Relaxed surfaces of Cu2HgSnTe4 (Pnma)

Miller indices refer to the conventional cell with roughly a = 15.1 Å, b = 8.8 Å, c = 7.2 Å. A slab's termination, or an adsorbate's site, needn't be the most stable one. Unless it was free, the lattice is the bulk crystal's, which may come from another functional.

A (210) slab (16 Cu, 8 Hg, 8 Sn and 32 Te atoms), relaxed in r2SCAN+rVV10:
64
Lattice="7.1929 0 0 0 23.1439 0 0 0 25.3215" pbc="T T F"
Te 5.656 10.462 7.436
Te 5.133 22.034 7.436
Hg 0.343 0.087 7.608
Hg 3.254 11.659 7.608
Te 2.224 1.993 7.762
Te 1.373 13.565 7.762
Cu 4.39 0.98 8.621
Cu 6.399 12.552 8.621
Te 5.682 6.325 8.817
Te 5.107 17.897 8.817
Te 1.907 9.179 9.219
Te 1.69 20.751 9.219
Cu 0.816 6.942 9.447
Cu 2.781 18.514 9.447
Sn 4.666 8.776 9.499
Sn 6.124 20.348 9.499
Te 5.475 2.5 10.3
Sn 1.096 2.666 10.251
Te 5.315 14.071 10.3
Sn 2.501 14.238 10.251
Te 2.236 5.185 10.528
Te 1.36 16.757 10.528
Cu 4.808 4.934 10.774
Cu 5.981 16.506 10.774
Cu 1.154 9.966 11.518
Cu 2.442 21.538 11.518
Te 5.816 9.636 11.904
Te 4.974 21.208 11.904
Te 1.8 0.797 12.231
Te 1.797 12.369 12.231
Hg 6.179 0.542 12.411
Hg 4.611 12.114 12.411
Hg 1.014 6.098 12.91
Hg 2.582 17.67 12.91
Te 5.393 5.844 13.09
Te 5.396 17.416 13.09
Te 2.219 8.577 13.418
Te 1.377 20.149 13.418
Cu 4.751 8.247 13.803
Cu 6.038 19.819 13.803
Cu 2.385 1.707 14.548
Cu 1.212 13.278 14.548
Te 4.957 1.455 14.793
Te 5.833 13.027 14.793
Te 1.718 4.141 15.022
Te 1.878 15.713 15.022
Sn 6.097 3.975 15.07
Sn 4.692 15.547 15.07
Sn 1.069 9.437 15.823
Sn 2.527 21.009 15.823
Cu 4.412 11.271 15.875
Cu 6.377 22.843 15.875
Te 5.503 9.034 16.103
Te 5.286 20.606 16.103
Te 1.511 0.316 16.504
Te 2.086 11.888 16.504
Cu 2.803 5.66 16.701
Cu 0.794 17.232 16.701
Te 4.969 4.648 17.56
Te 5.82 16.22 17.56
Hg 6.85 6.554 17.714
Hg 3.939 18.126 17.714
Te 2.06 7.75 17.885
Te 1.537 19.322 17.885

A (100) slab (8 Cu, 4 Hg, 4 Sn and 16 Te atoms), relaxed in r2SCAN+rVV10:
32
Lattice="7.1929 0 0 0 8.7663 0 0 0 27.5034" pbc="T T F"
Te 2.145 0.057 7.068
Te 2.145 4.326 7.068
Cu 4.325 0.023 8.297
Cu 4.325 4.36 8.297
Hg 1.059 6.575 8.321
Sn 1.144 2.192 8.517
Te 5.507 2.192 8.739
Te 5.397 6.575 8.791
Te 1.898 2.192 11.231
Te 1.808 6.575 11.206
Sn 6.222 6.575 11.476
Hg 6.274 2.192 11.555
Cu 2.561 4.421 12.33
Cu 2.561 8.729 12.33
Te 5.094 4.412 12.825
Te 5.094 8.738 12.825
Te 1.498 0.029 14.679
Te 1.498 4.354 14.679
Cu 6.157 0.037 15.173
Cu 6.157 4.346 15.173
Hg 2.678 6.575 15.949
Sn 2.625 2.192 16.028
Te 5.404 2.192 16.298
Te 5.495 6.575 16.273
Te 1.801 2.192 18.712
Te 1.911 6.575 18.765
Sn 4.74 6.575 18.987
Hg 4.656 2.192 19.182
Cu 0.729 4.406 19.207
Cu 0.729 8.743 19.207
Te 5.742 4.441 20.435
Te 5.742 8.709 20.435

A (101) slab (16 Cu, 8 Hg, 8 Sn and 32 Te atoms), relaxed in r2SCAN+rVV10 with the first 23 atoms held:
64
Lattice="8.7663 0 0 0 16.7328 0 0 0 27.2982" pbc="T T F"
Te 0.03 16.32 11.197
Te 4.354 16.32 11.197
Te 6.575 9.542 11.548
Cu 0.038 8.262 11.624
Cu 4.345 8.262 11.624
Sn 6.575 12.314 12.043
Hg 2.192 12.51 11.996
Te 6.575 3.487 12.505
Te 2.192 3.432 12.622
Te 4.413 13.072 13.634
Te 8.737 13.072 13.634
Cu 4.422 4.181 13.664
Cu 8.728 4.181 13.664
Te 0.03 6.752 13.72
Te 4.354 6.752 13.72
Cu 0.038 15.644 13.691
Cu 4.345 15.644 13.691
Te 6.575 16.392 14.732
Te 2.192 16.338 14.85
Sn 2.192 7.51 15.311
Hg 6.575 7.315 15.359
Cu 4.422 11.563 15.731
Cu 8.728 11.563 15.731
Te 5.185 15.94 6.938
Te 8.049 15.974 6.973
Te 4.314 9.969 7.133
Te 0.011 10.331 7.055
Cu 4.486 1.347 7.958
Cu 8.685 1.415 7.977
Te 6.564 2.799 8.205
Te 2.223 2.437 8.308
Cu 8.504 8.297 8.322
Sn 2.235 10.75 8.69
Hg 6.463 10.36 8.812
Cu 8.704 14.748 9.119
Cu 4.483 14.786 9.103
Te 2.22 13.536 9.337
Te 4.468 6.714 9.516
Te 6.577 13.369 9.511
Te 0.077 6.405 9.803
Sn 6.502 4.917 10.077
Hg 2.562 4.836 10.19
Hg 6.575 1.221 10.598
Sn 2.19 1.269 10.835
Te 2.185 9.654 11.326
Te 2.203 10.282 15.708
Te 6.557 10.188 15.86
Te 0.076 3.411 16.109
Te 4.417 3.441 16.141
Sn 6.629 1.774 16.573
Hg 2.281 1.783 16.887
Hg 6.522 14.832 17.146
Sn 2.145 14.794 17.223
Cu 0.031 5.475 17.489
Cu 4.447 5.522 17.511
Te 4.329 13.164 17.745
Te 8.738 13.156 17.74
Te 2.222 6.594 17.938
Te 6.632 6.557 18.111
Hg 0.566 9.512 18.105
Sn 6.613 9.472 18.691
Cu 4.393 0.293 18.938
Te 6.796 0.485 18.999
Te 1.992 0.132 19.128

A (001) slab (16 Cu, 8 Hg, 8 Sn and 32 Te atoms), relaxed in r2SCAN+rVV10:
64
Lattice="8.7663 0 0 0 15.1079 0 0 0 26.7418" pbc="T T F"
Sn 6.575 8.907 6.773
Te 4.436 3.002 7.624
Te 8.713 3.002 7.624
Te 2.192 6.128 7.662
Hg 2.192 8.797 7.867
Te 6.575 14.001 7.881
Cu 0.006 12.807 8.001
Cu 4.377 12.807 8.001
Te 2.192 14.02 8.097
Te 4.508 10.337 8.262
Te 8.642 10.337 8.262
Te 6.575 6.729 8.629
Sn 6.575 1.646 8.732
Cu 4.403 5.348 8.723
Cu 8.746 5.348 8.723
Hg 2.192 1.895 8.9
Hg 6.575 13.543 10.71
Cu 4.467 9.855 10.801
Cu 8.682 9.855 10.801
Sn 2.192 13.659 10.872
Te 0.078 4.729 11.248
Te 4.305 4.729 11.248
Te 6.575 8.53 11.369
Te 6.575 1.266 11.523
Te 2.192 8.739 11.456
Te 2.192 1.265 11.674
Te 0.004 12.209 11.893
Te 4.379 12.209 11.893
Cu 4.421 2.394 12.315
Cu 8.729 2.394 12.315
Sn 2.192 6.093 12.517
Hg 6.575 5.719 12.569
Sn 6.575 9.015 14.225
Hg 2.192 9.389 14.172
Cu 0.038 12.714 14.427
Cu 4.345 12.714 14.427
Te 4.387 2.899 14.849
Te 8.762 2.899 14.849
Te 6.575 13.843 15.067
Te 2.192 13.842 15.218
Te 6.575 6.369 15.286
Te 2.192 6.578 15.373
Te 4.461 10.379 15.494
Te 8.689 10.379 15.494
Sn 6.575 1.448 15.87
Cu 0.084 5.253 15.941
Cu 4.299 5.253 15.941
Hg 2.192 1.565 16.032
Hg 6.575 13.213 17.841
Cu 0.02 9.76 18.019
Cu 4.363 9.76 18.019
Sn 2.192 13.462 18.01
Te 2.192 8.379 18.113
Te 0.125 4.771 18.479
Te 4.258 4.771 18.479
Te 6.575 1.088 18.645
Cu 4.39 2.301 18.741
Cu 8.76 2.301 18.741
Te 2.192 1.107 18.861
Hg 6.575 6.311 18.875
Te 6.575 8.98 19.08
Te 0.053 12.106 19.118
Te 4.33 12.106 19.118
Sn 2.192 6.201 19.969

A (001) slab (24 Cu, 12 Hg, 12 Sn and 48 Te atoms), relaxed in r2SCAN+rVV10:
96
Lattice="8.7663 0 0 0 15.1079 0 0 0 33.9347" pbc="T T F"
Sn 6.575 8.912 6.777
Te 4.438 3.026 7.618
Te 8.711 3.026 7.618
Te 2.192 6.127 7.718
Hg 2.192 8.795 7.91
Te 6.575 14.003 7.876
Cu 0.006 12.813 8.006
Cu 4.377 12.813 8.006
Te 2.192 14.02 8.127
Te 4.505 10.344 8.266
Te 8.644 10.344 8.266
Sn 6.575 1.656 8.709
Te 6.575 6.762 8.684
Cu 4.404 5.347 8.786
Cu 8.746 5.347 8.786
Hg 2.192 1.902 8.88
Hg 6.575 13.529 10.694
Cu 4.472 9.867 10.809
Cu 8.677 9.867 10.809
Sn 2.192 13.64 10.9
Te 0.029 4.707 11.304
Te 4.354 4.707 11.304
Te 6.575 8.502 11.32
Te 6.575 1.259 11.504
Te 2.192 8.832 11.555
Te 2.192 1.255 11.662
Te 4.392 12.21 11.933
Te 8.757 12.21 11.933
Cu 4.418 2.346 12.317
Cu 8.732 2.346 12.317
Sn 2.192 6.125 12.353
Hg 6.575 5.795 12.67
Sn 6.575 9.117 14.21
Hg 2.192 9.269 14.353
Cu 0.042 12.739 14.468
Cu 4.341 12.739 14.468
Te 4.416 2.869 14.842
Te 8.733 2.869 14.842
Te 2.192 6.376 15.144
Te 6.575 13.892 15.089
Te 2.192 13.91 15.195
Te 6.575 6.481 15.364
Te 4.446 10.411 15.564
Te 8.704 10.411 15.564
Sn 6.575 1.48 15.948
Cu 0.02 5.247 15.851
Cu 4.363 5.247 15.851
Hg 2.192 1.65 16.06
Hg 6.575 13.458 17.875
Sn 2.192 13.627 17.987
Cu 4.403 9.861 18.084
Cu 8.746 9.861 18.084
Te 0.062 4.697 18.371
Te 4.321 4.697 18.371
Te 2.192 8.627 18.571
Te 6.575 1.197 18.74
Te 2.192 1.216 18.846
Te 6.575 8.732 18.791
Te 0.033 12.239 19.093
Te 4.35 12.239 19.093
Cu 4.426 2.369 19.466
Cu 8.724 2.369 19.466
Hg 6.575 5.839 19.581
Sn 2.192 5.991 19.725
Hg 2.192 9.313 21.264
Sn 6.575 8.983 21.581
Cu 0.034 12.762 21.618
Cu 4.349 12.762 21.618
Te 0.009 2.898 22.002
Te 4.374 2.898 22.002
Te 6.575 13.853 22.273
Te 6.575 6.276 22.38
Te 2.192 13.849 22.431
Te 2.192 6.606 22.615
Te 4.412 10.401 22.631
Te 8.738 10.401 22.631
Sn 6.575 1.467 23.035
Cu 0.089 5.241 23.126
Cu 4.294 5.241 23.126
Hg 2.192 1.579 23.241
Cu 0.021 9.761 25.149
Cu 4.363 9.761 25.149
Hg 6.575 13.206 25.054
Sn 2.192 13.452 25.225
Te 2.192 8.346 25.25
Te 0.122 4.764 25.669
Te 4.261 4.764 25.669
Te 6.575 1.088 25.808
Cu 4.389 2.295 25.929
Cu 8.76 2.295 25.929
Hg 6.575 6.313 26.025
Te 2.192 1.105 26.058
Te 6.575 8.981 26.216
Te 0.055 12.082 26.317
Te 4.328 12.082 26.317
Sn 2.192 6.196 27.157

A (012) slab (32 Cu, 16 Hg, 16 Sn and 64 Te atoms), relaxed in r2SCAN+rVV10 with the first 62 atoms held:
128
Lattice="15.1079 0 0 0 18.9507 0 0 0 29.0777" pbc="T T F"
Sn 9.02 11.916 11.387
Te 12.273 4.917 11.571
Te 10.389 14.338 11.594
Cu 2.373 4.95 11.831
Cu 5.181 14.497 11.802
Te 1.249 2.674 11.956
Te 13.858 12.172 12.011
Te 8.803 2.746 12.131
Te 6.304 12.199 12.075
Cu 9.927 0.47 12.256
Cu 12.735 9.874 12.285
Te 4.719 0.503 12.515
Te 2.835 10.033 12.493
Sn 1.466 12.455 12.7
Hg 5.932 3.027 12.817
Hg 9.176 7.813 12.933
Sn 13.642 17.336 13.051
Te 10.389 10.338 13.235
Te 12.273 0.807 13.258
Cu 2.373 0.966 13.465
Cu 5.181 10.37 13.494
Te 6.305 8.094 13.619
Te 1.25 17.619 13.739
Te 8.804 17.592 13.675
Te 13.859 8.166 13.795
Cu 12.735 5.89 13.92
Cu 9.927 15.294 13.949
Te 2.835 5.923 14.179
Te 4.719 15.453 14.156
Sn 6.088 17.875 14.363
Hg 1.622 8.448 14.481
Hg 13.486 13.233 14.597
Sn 9.02 3.806 14.714
Te 10.389 6.228 14.921
Te 12.273 15.758 14.899
Cu 5.181 6.386 15.129
Cu 2.373 15.791 15.158
Te 13.858 4.062 15.339
Te 1.249 13.515 15.283
Te 6.304 4.088 15.403
Te 8.803 13.586 15.458
Cu 12.735 1.764 15.612
Cu 9.927 11.31 15.583
Te 2.835 1.923 15.82
Te 4.719 11.343 15.843
Sn 1.466 4.344 16.027
Hg 5.932 13.868 16.144
Hg 9.176 18.653 16.261
Sn 13.642 9.226 16.378
Te 10.389 2.227 16.562
Te 12.273 11.648 16.585
Cu 5.181 2.26 16.822
Cu 2.373 11.807 16.793
Te 6.305 18.935 16.947
Te 8.804 9.482 17.002
Te 13.859 0.056 17.122
Te 1.25 9.509 17.066
Cu 12.735 16.731 17.247
Cu 9.927 7.184 17.276
Te 4.719 7.343 17.484
Te 2.835 16.763 17.506
Sn 6.088 9.765 17.691
Te 13.681 5.553 7.234
Te 2.902 2.933 7.434
Sn 8.993 0.941 7.694
Hg 1.172 4.952 8.008
Cu 12.624 3.426 8.06
Te 10.14 3.518 8.091
Te 13.863 1.321 8.614
Te 8.919 10.91 8.818
Cu 4.93 2.986 8.894
Te 4.77 8.458 8.974
Te 2.926 18.029 9.154
Te 6.704 1.326 9.335
Sn 1.524 1.442 9.402
Cu 12.75 18.273 9.584
Cu 9.956 8.782 9.698
Sn 13.544 6.67 9.792
Te 12.438 9.165 9.795
Hg 6.267 10.583 9.771
Te 6.054 15.955 9.904
Te 10.302 18.495 9.886
Cu 5.258 18.364 10.202
Te 1.232 6.659 10.308
Hg 8.675 16.279 10.285
Te 8.875 6.644 10.365
Cu 2.76 8.623 10.431
Cu 10.035 4.272 10.511
Te 13.994 16.308 10.468
Te 2.856 13.91 10.808
Te 4.703 4.61 10.851
Sn 6.138 7.011 10.989
Hg 13.506 2.4 11.245
Cu 12.827 14.248 11.174
Hg 1.85 16.488 11.224
Hg 1.602 0.33 17.832
Hg 13.258 5.193 17.854
Cu 2.28 7.433 17.904
Sn 8.97 14.669 18.089
Te 10.405 17.071 18.227
Te 12.252 7.771 18.27
Te 1.114 5.373 18.61
Cu 12.348 13.058 18.647
Cu 5.072 17.409 18.567
Te 6.233 15.037 18.713
Hg 6.433 5.402 18.793
Te 13.876 15.022 18.769
Cu 9.85 3.317 18.876
Te 4.806 3.186 19.192
Te 9.054 5.726 19.173
Hg 8.841 11.098 19.307
Te 2.67 12.516 19.283
Sn 1.564 15.01 19.286
Cu 5.152 12.899 19.38
Cu 2.357 3.408 19.494
Sn 13.583 1.288 19.676
Te 8.404 1.404 19.743
Te 12.182 3.652 19.924
Te 10.338 13.222 20.104
Cu 10.178 18.694 20.184
Te 6.189 10.771 20.26
Te 1.245 1.409 20.463
Te 4.968 18.163 20.987
Cu 2.483 18.255 21.018
Hg 13.936 16.729 21.069
Sn 6.115 1.789 21.383
Te 12.206 18.748 21.644
Te 1.427 16.128 21.843

A (201) slab (16 Cu, 8 Hg, 8 Sn and 32 Te atoms), relaxed in r2SCAN+rVV10 with the first 20 atoms held:
64
Lattice="8.7663 0 0 0 20.8614 0 0 0 24.2529" pbc="T T F"
Cu 4.422 9.948 10.329
Cu 8.728 9.948 10.329
Te 0.03 12.375 11.183
Te 4.354 12.375 11.183
Sn 6.575 18.182 11.322
Hg 2.192 18.382 11.337
Hg 6.575 3.122 11.704
Te 0.03 1.391 11.764
Te 4.354 1.391 11.764
Sn 2.192 3.147 11.904
Sn 6.575 6.773 12.349
Hg 2.192 6.798 12.548
Te 4.413 8.53 12.488
Te 8.737 8.53 12.488
Hg 6.575 12.399 12.916
Sn 2.192 12.6 12.931
Te 4.413 18.407 13.07
Te 8.737 18.407 13.07
Cu 0.038 20.834 13.924
Cu 4.345 20.834 13.924
Te 4.357 13.532 7.187
Te 0.06 13.551 7.249
Sn 2.172 17.677 7.493
Sn 6.593 12.027 7.637
Te 5.127 2.382 7.658
Te 7.995 2.377 7.658
Hg 2.227 11.782 7.909
Hg 8.229 17.443 8.069
Te 6.575 9.664 8.976
Te 2.189 9.39 9.114
Te 2.173 20.158 9.121
Cu 4.44 4.162 9.233
Cu 8.696 4.151 9.233
Te 6.556 19.963 9.229
Cu 4.427 0.557 9.304
Cu 8.669 0.559 9.323
Cu 4.392 14.459 9.615
Cu 0.105 14.487 9.695
Te 2.263 15.866 9.816
Te 2.184 5.09 9.906
Te 6.571 5.374 9.905
Te 6.613 15.734 9.952
Te 2.195 4.546 14.348
Te 6.583 4.83 14.347
Te 2.154 15.048 14.301
Te 6.503 14.916 14.437
Cu 4.374 16.323 14.638
Cu 8.661 16.294 14.558
Cu 0.097 9.361 14.93
Cu 4.339 9.364 14.949
Cu 0.07 5.77 15.019
Cu 4.326 5.758 15.02
Te 2.21 10.819 15.024
Te 6.578 0.531 15.139
Te 6.594 10.623 15.132
Te 2.191 0.256 15.277
Hg 0.538 13.338 16.184
Hg 6.54 19 16.344
Te 0.772 7.544 16.595
Te 3.64 7.538 16.595
Sn 2.173 18.755 16.616
Sn 6.595 13.104 16.76
Te 8.706 17.231 17.004
Te 4.409 17.25 17.066

A (012) slab (32 Cu, 16 Hg, 16 Sn and 64 Te atoms), relaxed in r2SCAN+rVV10:
128
Lattice="15.1079 0 0 0 18.9507 0 0 0 27.6535" pbc="T T F"
Te 13.718 1.303 7.23
Te 8.828 10.9 7.421
Te 2.711 18.207 7.519
Te 4.537 8.546 7.568
Sn 1.315 1.621 7.93
Sn 13.569 6.473 7.886
Te 10.334 18.945 8.064
Te 12.39 9.022 8.183
Cu 12.694 18.172 8.22
Cu 9.9 8.788 8.318
Te 6.102 15.939 8.295
Hg 6.21 10.546 8.4
Hg 8.569 16.955 8.532
Te 8.688 6.623 8.586
Te 13.943 16.179 9.008
Cu 4.731 17.9 9.008
Cu 2.553 8.504 9.097
Te 4.508 4.504 9.162
Te 2.914 13.979 9.242
Sn 5.935 6.877 9.355
Te 0.773 6.849 9.502
Hg 1.838 16.544 9.617
Hg 13.409 2.52 9.742
Cu 9.822 4.725 9.725
Cu 12.764 14.092 9.803
Sn 9.096 12.074 9.919
Te 10.315 14.55 9.859
Te 12.285 5.031 10.027
Cu 5.225 14.556 10.227
Cu 2.276 4.964 10.35
Te 13.909 12.016 10.525
Cu 10.111 0.377 10.579
Te 1.191 2.635 10.566
Te 8.816 2.637 10.643
Cu 12.707 9.656 10.628
Te 6.366 12.265 10.634
Te 4.76 0.506 10.989
Hg 5.942 3.131 11.116
Te 2.901 10.076 11.065
Sn 1.524 12.527 11.139
Hg 9.15 7.866 11.169
Sn 13.761 17.342 11.543
Te 12.365 0.806 11.746
Te 10.462 10.331 11.668
Te 6.3 8.025 11.922
Cu 2.459 0.97 12.004
Cu 5.287 10.358 11.978
Te 8.843 17.568 12.046
Te 14.063 8.079 12.096
Te 1.377 17.599 12.2
Cu 10.025 15.252 12.317
Cu 12.776 5.909 12.414
Te 4.84 15.486 12.604
Te 2.882 5.893 12.688
Sn 6.16 17.957 12.901
Hg 1.821 8.467 13.104
Hg 13.567 13.224 13.075
Sn 9.021 3.834 13.151
Te 10.384 6.293 13.254
Te 12.347 15.756 13.342
Cu 5.243 6.392 13.564
Cu 2.508 15.789 13.63
Te 6.287 4.065 13.789
Te 1.353 13.524 13.769
Te 13.841 4.085 13.865
Te 8.907 13.577 13.885
Cu 10.062 11.312 14.024
Cu 12.797 1.758 14.089
Te 4.793 11.345 14.312
Te 2.83 1.857 14.4
Sn 1.467 4.317 14.503
Hg 9.375 18.634 14.55
Hg 6.013 13.877 14.578
Sn 13.714 9.144 14.752
Te 10.436 2.257 14.966
Te 12.394 11.615 15.049
Cu 5.222 2.241 15.24
Cu 2.471 11.849 15.337
Te 8.931 9.502 15.454
Te 6.509 0.071 15.557
Cu 10.013 7.181 15.65
Te 1.289 9.533 15.607
Te 13.854 0.125 15.732
Cu 12.841 16.743 15.675
Te 4.811 7.345 15.908
Te 2.908 16.77 15.985
Sn 6.207 9.759 16.111
Hg 1.596 0.285 16.485
Hg 13.496 5.019 16.537
Sn 9.078 14.574 16.515
Te 10.455 17.025 16.589
Te 12.314 7.644 16.665
Te 1.262 5.514 17.01
Te 13.92 14.836 17.02
Cu 5.153 17.445 17.026
Te 8.745 5.515 17.088
Cu 2.557 7.774 17.074
Te 6.355 15.085 17.129
Cu 9.83 3.186 17.303
Cu 12.779 12.545 17.426
Te 4.732 3.119 17.627
Sn 1.543 15.027 17.735
Te 2.761 12.551 17.794
Cu 2.268 3.425 17.928
Hg 5.855 5.63 17.912
Cu 5.21 13.009 17.85
Hg 9.392 10.557 18.037
Te 8.327 1.302 18.151
Sn 13.489 1.274 18.299
Te 10.468 13.122 18.411
Te 12.062 3.646 18.492
Cu 12.285 9.201 18.646
Te 6.389 10.922 18.646
Cu 10.107 18.597 18.556
Te 1.134 1.527 19.067
Hg 1.015 10.146 19.122
Hg 13.763 16.555 19.254
Cu 2.346 18.313 19.335
Cu 5.14 8.929 19.433
Te 13.656 11.162 19.358
Te 4.836 18.079 19.47
Te 2.78 8.156 19.59
Sn 8.869 6.529 19.724
Sn 6.015 1.677 19.767
Te 10.265 8.894 20.135
Te 12.091 18.555 20.085
Te 1.274 16.201 20.232
Te 6.164 6.847 20.423

A (012) slab (32 Cu, 16 Hg, 16 Sn and 64 Te atoms), relaxed in r2SCAN+rVV10:
128
Lattice="15.1079 0 0 0 18.9507 0 0 0 27.6535" pbc="T T F"
Te 13.738 1.304 7.187
Te 8.844 10.916 7.389
Te 2.678 18.168 7.493
Te 4.547 8.494 7.553
Sn 1.371 1.666 7.846
Sn 13.592 6.4 7.804
Te 10.328 18.891 8.086
Cu 9.937 8.8 8.205
Te 12.428 8.962 8.195
Cu 12.72 18.191 8.194
Hg 6.225 10.505 8.334
Te 6.091 15.903 8.292
Hg 8.563 16.904 8.552
Te 8.737 6.654 8.657
Te 13.921 16.179 9.011
Cu 4.704 17.869 8.969
Cu 2.558 8.469 9.08
Te 4.519 4.484 9.159
Te 2.875 13.954 9.223
Sn 5.953 6.852 9.357
Te 0.763 6.823 9.487
Hg 1.832 16.539 9.605
Hg 13.442 2.496 9.698
Cu 9.859 4.703 9.717
Cu 12.745 14.101 9.813
Sn 9.077 12.037 9.921
Te 10.289 14.523 9.878
Te 12.318 5.007 10.003
Cu 5.189 14.518 10.209
Cu 2.278 4.942 10.335
Te 1.209 2.608 10.528
Te 13.874 12.016 10.545
Cu 10.119 0.386 10.587
Te 8.823 2.638 10.648
Cu 12.7 9.648 10.63
Te 6.329 12.223 10.583
Te 4.772 0.472 10.958
Te 2.884 10.06 11.041
Hg 5.932 3.102 11.123
Sn 1.503 12.504 11.129
Hg 9.126 7.84 11.26
Sn 13.759 17.347 11.544
Te 12.376 0.82 11.737
Te 10.452 10.314 11.679
Te 6.274 8.017 11.928
Cu 2.473 0.949 11.974
Cu 5.259 10.35 11.974
Te 14.069 8.068 12.088
Te 8.849 17.582 12.067
Te 1.381 17.586 12.195
Cu 10.017 15.266 12.324
Cu 12.779 5.897 12.383
Te 4.83 15.465 12.58
Te 2.882 5.885 12.673
Sn 6.146 17.94 12.913
Hg 1.801 8.451 13.079
Hg 13.562 13.231 13.095
Sn 9.028 3.836 13.16
Te 10.409 6.285 13.294
Te 12.343 15.764 13.347
Cu 5.235 6.378 13.575
Cu 2.509 15.776 13.63
Te 6.287 4.054 13.783
Te 1.348 13.511 13.755
Te 13.841 4.097 13.87
Te 8.902 13.59 13.899
Cu 10.063 11.325 14.023
Cu 12.789 1.773 14.079
Te 4.789 11.337 14.306
Te 2.855 1.865 14.359
Sn 1.474 4.314 14.493
Hg 6.008 13.87 14.559
Hg 9.354 18.65 14.574
Sn 13.7 9.161 14.74
Te 10.436 2.265 14.98
Te 12.384 11.636 15.073
Cu 5.225 2.253 15.271
Cu 2.463 11.835 15.329
Te 8.935 9.515 15.459
Te 6.515 0.083 15.565
Te 1.295 9.519 15.587
Te 13.828 0.133 15.725
Cu 10.027 7.201 15.679
Cu 12.813 16.751 15.679
Te 4.823 7.33 15.916
Te 2.898 16.787 15.975
Sn 6.205 9.753 16.11
Hg 1.572 0.31 16.394
Hg 13.486 5.049 16.531
Sn 9.057 14.597 16.525
Te 10.437 17.041 16.613
Te 12.326 7.678 16.696
Te 1.269 5.512 17.005
Cu 5.146 17.453 17.023
Te 8.763 5.543 17.125
Cu 2.565 7.764 17.066
Te 13.883 14.878 17.071
Te 6.32 15.085 17.108
Cu 9.832 3.208 17.318
Cu 12.743 12.583 17.444
Te 4.764 3.143 17.65
Sn 1.523 15.064 17.733
Te 2.735 12.578 17.775
Cu 5.191 13 17.84
Cu 2.305 3.448 17.937
Hg 5.888 5.654 17.956
Hg 9.385 10.562 18.048
Te 8.317 1.327 18.166
Sn 13.507 1.298 18.296
Te 10.428 13.147 18.43
Te 12.073 3.667 18.494
Te 6.367 10.922 18.642
Cu 10.112 18.632 18.574
Cu 12.258 9.232 18.684
Te 1.183 1.496 18.997
Hg 1.009 10.197 19.102
Hg 13.779 16.596 19.319
Te 13.645 11.198 19.361
Cu 2.383 18.301 19.449
Cu 5.166 8.91 19.459
Te 4.874 18.139 19.458
Te 2.774 8.21 19.568
Sn 6.038 1.75 19.849
Sn 8.925 6.484 19.808
Te 12.101 18.607 20.101
Te 10.232 8.933 20.161
Te 1.29 16.185 20.265
Te 6.184 6.846 20.467

A (010) slab (16 Cu, 8 Hg, 8 Sn and 32 Te atoms), relaxed in r2SCAN+rVV10 with the first 32 atoms held:
64
Lattice="7.1929 0 0 0 15.1079 0 0 0 29.6594" pbc="T T F"
Cu 4.741 2.373 11.523
Te 2.199 2.835 11.532
Cu 6.048 9.927 11.523
Te 1.397 10.389 11.532
Te 5.796 4.719 11.591
Cu 1.145 5.181 11.6
Te 4.994 12.273 11.591
Cu 2.452 12.735 11.6
Te 5.36 1.25 13.753
Hg 0.962 1.622 13.753
Sn 4.685 6.088 13.753
Te 1.893 6.305 13.753
Te 5.429 8.804 13.753
Hg 2.634 9.176 13.753
Sn 6.104 13.642 13.753
Te 1.704 13.859 13.753
Te 5.796 4.719 15.915
Cu 1.145 5.181 15.906
Te 4.994 12.273 15.915
Cu 2.452 12.735 15.906
Cu 4.741 2.373 15.983
Te 2.199 2.835 15.974
Cu 6.048 9.927 15.983
Te 1.397 10.389 15.974
Te 5.489 1.249 18.136
Sn 1.089 1.466 18.136
Hg 4.558 5.932 18.136
Te 1.764 6.304 18.136
Te 5.3 8.803 18.136
Sn 2.508 9.02 18.136
Hg 6.231 13.486 18.136
Te 1.833 13.858 18.136
Te 5.823 4.949 6.839
Te 4.966 12.503 6.839
Te 2.226 2.626 7.081
Te 1.371 10.18 7.081
Cu 0.951 4.666 7.712
Cu 2.645 12.22 7.712
Cu 4.625 2.992 7.764
Cu 6.164 10.546 7.764
Hg 4.667 5.787 9.154
Hg 6.122 13.341 9.154
Sn 1.086 1.493 9.32
Sn 2.51 9.046 9.32
Te 5.474 1.262 9.37
Te 1.878 6.278 9.433
Te 5.315 8.816 9.37
Te 1.718 13.832 9.433
Cu 4.781 2.416 20.295
Te 2.229 2.87 20.263
Cu 6.008 9.97 20.295
Te 1.367 10.424 20.263
Te 5.754 4.795 20.397
Cu 1.105 5.198 20.366
Te 5.036 12.349 20.397
Cu 2.492 12.752 20.366
Hg 0.786 1.162 21.902
Hg 2.81 8.716 21.902
Te 5.32 1.329 22.544
Te 5.469 8.883 22.544
Te 1.899 6.195 22.562
Te 1.697 13.749 22.562
Sn 4.822 6.04 22.838
Sn 5.968 13.594 22.838
